Relaxed crystal structures

Pt7Al (Fm-3m), relaxed in r2SCAN:
{"group": "Fm-3m", "cell": {"a": 7.84}, "sites": [["Pt", "4a", 0, 0, 0], ["Pt", "24d", 0, 0.25, 0.25], ["Al", "4b", 0.5, 0.5, 0.5]]}

Pt8Al (I4/mmm), relaxed in r2SCAN:
{"group": "I4/mmm", "cell": {"a": 8.32, "c": 3.908}, "sites": [["Al", "2a", 0, 0, 0], ["Pt", "8h", 0.3378, 0.3378, 0], ["Pt", "8i", 0.3287, 0, 0]]}

ScPt8 (I4/mmm), relaxed in r2SCAN:
{"group": "I4/mmm", "cell": {"a": 8.401, "c": 3.949}, "sites": [["Sc", "2a", 0, 0, 0], ["Pt", "8h", 0.3354, 0.3354, 0], ["Pt", "8i", 0.3312, 0, 0]]}

ErPt7 (Fm-3m), relaxed in r2SCAN:
{"group": "Fm-3m", "cell": {"a": 8.008}, "sites": [["Er", "4a", 0, 0, 0], ["Pt", "4b", 0.5, 0.5, 0.5], ["Pt", "24d", 0, 0.25, 0.25]]}

ScPt8 (I4/mmm), relaxed in PBEsol:
{"group": "I4/mmm", "cell": {"a": 8.347, "c": 3.926}, "sites": [["Sc", "2a", 0, 0, 0], ["Pt", "8h", 0.3352, 0.3352, 0], ["Pt", "8i", 0.3313, 0, 0]]}
